Relaxed structures: Si0.5625Ge0.4375/Si0.53125Ge0.46875 on Si0.25Ge0.75(001)

Each layer is strained to the substrate's lattice, and an alloy is one quasirandom cell.

A superlattice of the two layers (Ge40Si56), relaxed in r2SCAN:
96
Lattice="7.9139 0 0 0 7.9139 0 0 0 32.8107" pbc="T T T"
Si 3.956 0.018 0.707
Ge 3.933 3.936 0.703
Ge 0.027 3.979 0.678
Si 0.002 7.892 0.686
Si 5.942 0.003 2.03
Si 1.972 7.891 2.018
Ge 5.945 3.949 2.102
Si 1.972 3.978 2.079
Si 5.943 1.927 3.433
Ge 1.971 1.96 3.406
Si 1.958 5.951 3.386
Si 5.957 5.982 3.4
Si 0 5.976 4.734
Si 3.975 1.937 4.765
Si 7.897 1.939 4.774
Ge 3.957 5.974 4.751
Si 3.938 0.023 6.146
Ge 3.967 3.929 6.12
Ge 7.904 3.966 6.086
Si 0.022 7.905 6.116
Ge 5.945 0.004 7.497
Ge 1.968 3.976 7.522
Si 1.971 7.897 7.467
Ge 5.947 3.951 7.556
Ge 1.946 1.931 8.884
Si 5.967 1.959 8.913
Si 1.977 5.982 8.854
Si 5.937 5.953 8.881
Ge 0.002 5.977 10.242
Ge 3.955 5.979 10.236
Ge 3.978 1.939 10.271
Si 7.895 1.937 10.275
Ge 0.021 3.933 11.62
Ge 3.935 3.969 11.64
Si 7.904 0.02 11.658
Si 3.965 7.905 11.676
Si 5.937 0.001 13.014
Si 1.974 3.974 13.01
Ge 5.939 3.956 13.046
Si 1.974 7.897 12.971
Si 1.951 5.945 14.323
Si 5.925 1.945 14.392
Ge 1.988 1.969 14.355
Si 5.959 5.968 14.371
Si 3.971 1.968 15.75
Si 7.898 1.969 15.697
Si 0.01 5.946 15.686
Ge 3.942 5.948 15.708
Ge 0.026 0.003 17.073
Si 3.931 0.015 17.096
Si 3.936 3.943 17.065
Ge 0.021 3.955 17.052
Si 2.006 3.952 18.429
Si 2 0.004 18.457
Ge 5.905 3.959 18.452
Ge 5.912 7.911 18.471
Si 2.01 1.986 19.772
Si 5.906 1.985 19.83
Si 1.968 5.927 19.763
Si 5.946 5.929 19.832
Ge 0.016 2.008 21.141
Si 0.018 5.907 21.126
Si 3.941 1.982 21.159
Ge 3.938 5.933 21.169
Si 3.925 0.031 22.514
Si 3.926 3.927 22.514
Si 0.031 3.989 22.514
Ge 0.032 7.881 22.515
Si 2.008 0.001 23.884
Ge 5.903 0.001 23.887
Si 1.983 3.958 23.859
Ge 5.93 3.959 23.859
Ge 1.958 1.986 25.246
Ge 2.023 5.93 25.247
Ge 5.954 1.988 25.307
Ge 5.891 5.928 25.308
Si 0.018 1.982 26.654
Ge 3.937 1.989 26.705
Ge 0.017 5.933 26.654
Si 3.938 5.927 26.705
Ge 0.033 0.033 28.042
Si 3.925 7.885 28.041
Ge 0.035 3.925 28.057
Si 3.923 3.987 28.066
Si 2.008 -0.001 29.419
Ge 5.906 0.001 29.416
Si 2.005 3.958 29.448
Ge 5.908 3.956 29.437
Si 2.022 1.965 30.757
Si 5.895 1.97 30.801
Si 1.958 5.949 30.759
Si 5.958 5.944 30.793
Ge 0.012 1.947 32.105
Si 3.947 1.949 32.147
Si 0.006 5.966 32.119
Ge 3.954 5.965 32.128
